Relaxed structures: Fm-3m KH(100) on R-3m Ba3Nb2O8(01-12)

6 cells of KH(100) on 2 of Ba3Nb2O8(01-12), with [011] along [01-1-1]; the film is strained by +0.7% and −0.5% in the plane and +0.2% along its normal. The learned potential PET-MAD placed the film on the substrate, for up to three pairs of terminations. DFT then relaxed up to 6 Å on each side of the interface, with the rest of the substrate held and the rest of the film rigid, and the same atoms of each slab alone.

The interface (24 Ba, 42 H, 42 K, 16 Nb and 64 O atoms), relaxed in r2SCAN+rVV10:
188
Lattice="0 7.9162 0 -12.0121 0 0 0 0 51.2" pbc="T T F"
O -6.554 5.894 6.653
O -0.548 5.894 6.653
Ba -8.877 4.947 7.229
Ba -2.871 4.947 7.229
O -6.55 0.85 7.62
O -0.544 0.85 7.62
Nb -6.055 7.051 7.987
Nb -0.049 7.051 7.987
O -10.221 6.821 8.455
O -4.215 6.821 8.455
O -10.353 3.398 8.818
O -4.347 3.398 8.818
O -7.542 3.591 8.95
O -1.536 3.591 8.95
Ba -8.752 1.135 9.096
Ba -2.746 1.135 9.096
O -7.221 6.671 9.398
O -1.215 6.671 9.398
Nb -11.928 3.256 9.802
Nb -5.923 3.256 9.802
O -6.07 1.651 10.7
O -0.064 1.651 10.7
Ba -8.991 5.156 10.845
Ba -2.985 5.156 10.845
O -11.775 4.549 11.118
O -5.769 4.549 11.118
O -9.079 7.822 11.454
O -3.073 7.822 11.454
Ba -6.01 7.215 11.809
Ba -0.004 7.215 11.809
O -8.968 2.883 12.01
O -2.962 2.883 12.01
Nb -9.009 1.216 12.775
Nb -3.003 1.216 12.775
O -10.517 5.683 13.487
O -7.501 5.683 13.487
O -4.511 5.683 13.487
O -1.495 5.683 13.487
Ba -6.006 3.359 13.659
Ba 0 3.359 13.659
O -10.517 1.036 13.831
O -7.501 1.036 13.831
O -4.511 1.036 13.831
O -1.495 1.036 13.831
Nb -9.009 5.503 14.543
Nb -3.003 5.503 14.543
O -9.009 3.849 15.349
O -3.003 3.849 15.349
Ba -6.006 7.45 15.523
Ba 0 7.45 15.523
O -9.009 6.827 15.835
O -3.003 6.827 15.835
O -6.006 2.17 16.159
O 0 2.17 16.159
Ba -9.009 1.547 16.471
Ba -3.003 1.547 16.471
O -6.006 5.148 16.645
O 0 5.148 16.645
Nb -6.006 3.494 17.451
Nb 0 3.494 17.451
O -10.504 0.045 18.163
O -7.514 0.045 18.163
O -4.498 0.045 18.163
O -1.508 0.045 18.163
Ba -9.009 5.638 18.335
Ba -3.003 5.638 18.335
O -10.504 3.314 18.507
O -7.514 3.314 18.507
O -4.498 3.314 18.507
O -1.508 3.314 18.507
Nb -6.006 7.781 19.219
Nb 0 7.781 19.219
O -0.011 6.101 19.943
O -6.053 6.147 20.051
Ba -8.985 1.745 20.235
Ba -3.029 1.815 20.186
O -6.008 1.203 20.493
O -11.875 1.158 20.56
O -9.218 4.418 20.897
O -3.125 4.459 20.867
Ba -12.007 3.867 21.11
Ba -6.04 3.828 21.211
O -2.883 7.384 21.24
O -8.994 7.327 21.525
Nb -3.011 5.785 22.152
Nb -9.055 5.64 22.285
O -7.853 2.227 22.638
O -1.569 2.305 22.667
Ba -6.255 7.801 22.828
O -4.652 2.126 23.031
O -1.398 5.473 23.016
Ba -0.085 7.86 22.955
O -7.408 5.335 23.077
O -4.583 5.647 23.13
O -10.612 5.463 23.291
Nb -2.968 1.907 23.831
O -10.643 1.974 24.013
Nb -8.754 1.914 24.242
O -2.558 0.212 24.399
O -8.093 0.262 24.701
Ba -0.258 3.971 24.78
Ba -5.709 4.059 24.846
O -2.877 3.201 25.132
O -8.113 3.151 25.433
K -2.923 7.404 26.924
H -0.69 5.224 27.174
H -5.127 5.274 27.193
K -7.219 7.439 27.182
H -5.076 1.544 27.33
H -0.761 1.543 27.497
K -10.87 7.355 27.621
K -2.931 3.298 27.694
K -10.638 3.289 27.866
K -7.238 3.263 27.903
H -9.001 5.411 27.922
H -9.028 1.277 28.033
H -2.927 7.266 30.282
K -4.955 1.307 30.38
K -0.941 1.335 30.42
H -2.951 3.349 30.432
K -0.931 5.315 30.427
K -4.976 5.352 30.372
H -10.955 3.342 30.526
H -11.02 7.276 30.49
H -6.897 7.296 30.514
K -8.937 1.272 30.613
H -6.932 3.331 30.553
K -8.925 5.389 30.557
H -8.944 1.343 33.282
H -4.94 1.343 33.282
H -0.936 1.343 33.282
K -10.946 3.322 33.282
K -6.942 3.322 33.282
K -2.938 3.322 33.282
H -8.944 5.301 33.282
H -4.94 5.301 33.282
H -0.936 5.301 33.282
K -10.946 7.28 33.282
K -6.942 7.28 33.282
K -2.938 7.28 33.282
K -8.944 1.343 36.099
K -4.94 1.343 36.099
K -0.936 1.343 36.099
H -10.946 3.322 36.099
H -6.942 3.322 36.099
H -2.938 3.322 36.099
K -8.944 5.301 36.099
K -4.94 5.301 36.099
K -0.936 5.301 36.099
H -10.946 7.28 36.099
H -6.942 7.28 36.099
H -2.938 7.28 36.099
H -8.944 1.343 38.915
H -4.94 1.343 38.915
H -0.936 1.343 38.915
K -10.946 3.322 38.915
K -6.942 3.322 38.915
K -2.938 3.322 38.915
H -8.944 5.301 38.915
H -4.94 5.301 38.915
H -0.936 5.301 38.915
K -10.946 7.28 38.915
K -6.942 7.28 38.915
K -2.938 7.28 38.915
K -8.935 1.351 41.725
K -4.931 1.351 41.725
K -0.927 1.351 41.725
H -10.948 3.326 41.728
H -6.944 3.326 41.728
H -2.94 3.326 41.728
K -8.935 5.309 41.725
K -4.931 5.309 41.725
K -0.927 5.309 41.725
H -10.948 7.284 41.728
H -6.944 7.284 41.728
H -2.94 7.284 41.728
H -8.95 1.342 44.493
H -4.946 1.342 44.493
H -0.942 1.342 44.493
K -10.947 3.322 44.54
K -6.943 3.322 44.54
K -2.939 3.322 44.54
H -8.95 5.3 44.493
H -4.946 5.3 44.493
H -0.942 5.3 44.493
K -10.947 7.28 44.54
K -6.943 7.28 44.54
K -2.939 7.28 44.54

The strained slab of Fm-3m KH(100) alone (42 H and 42 K atoms), relaxed in r2SCAN+rVV10:
84
Lattice="0 7.9162 0 -12.0121 0 0 0 0 30.24" pbc="T T F"
H -8.937 1.317 6.729
H -4.925 1.326 6.732
H -0.927 1.317 6.73
K -10.933 3.295 6.681
K -6.927 3.296 6.688
K -2.92 3.296 6.7
H -8.932 5.274 6.732
H -4.933 5.279 6.736
H -0.928 5.277 6.734
K -10.929 7.255 6.691
K -6.928 7.256 6.695
K -2.922 7.254 6.678
K -8.928 1.319 9.513
K -4.921 1.319 9.512
K -0.922 1.316 9.51
H -10.937 3.299 9.498
H -6.931 3.297 9.508
H -2.922 3.299 9.512
K -8.934 5.274 9.512
K -4.925 5.275 9.511
K -0.915 5.282 9.513
H -10.929 7.256 9.503
H -6.928 7.26 9.503
H -2.923 7.257 9.501
H -8.931 1.312 12.304
H -4.927 1.312 12.304
H -0.923 1.312 12.304
K -10.933 3.291 12.304
K -6.929 3.291 12.304
K -2.925 3.291 12.304
H -8.931 5.27 12.304
H -4.927 5.27 12.304
H -0.923 5.27 12.304
K -10.933 7.249 12.304
K -6.929 7.249 12.304
K -2.925 7.249 12.304
K -8.931 1.312 15.121
K -4.927 1.312 15.121
K -0.923 1.312 15.121
H -10.933 3.291 15.121
H -6.929 3.291 15.121
H -2.925 3.291 15.121
K -8.931 5.27 15.121
K -4.927 5.27 15.121
K -0.923 5.27 15.121
H -10.933 7.249 15.121
H -6.929 7.249 15.121
H -2.925 7.249 15.121
H -8.931 1.312 17.937
H -4.927 1.312 17.937
H -0.923 1.312 17.937
K -10.933 3.291 17.937
K -6.929 3.291 17.937
K -2.925 3.291 17.937
H -8.931 5.27 17.937
H -4.927 5.27 17.937
H -0.923 5.27 17.937
K -10.933 7.249 17.937
K -6.929 7.249 17.937
K -2.925 7.249 17.937
K -8.922 1.32 20.747
K -4.918 1.32 20.747
K -0.914 1.32 20.747
K -8.922 5.278 20.747
K -4.918 5.278 20.747
K -0.914 5.278 20.747
H -10.935 3.295 20.75
H -6.931 3.295 20.75
H -2.927 3.295 20.75
H -10.935 7.253 20.75
H -6.931 7.253 20.75
H -2.927 7.253 20.75
H -8.936 1.311 23.515
H -4.932 1.311 23.515
H -0.928 1.311 23.515
H -8.936 5.269 23.515
H -4.932 5.269 23.515
H -0.928 5.269 23.515
K -10.933 3.291 23.563
K -6.929 3.291 23.563
K -2.925 3.291 23.563
K -10.933 7.249 23.563
K -6.929 7.249 23.563
K -2.925 7.249 23.563
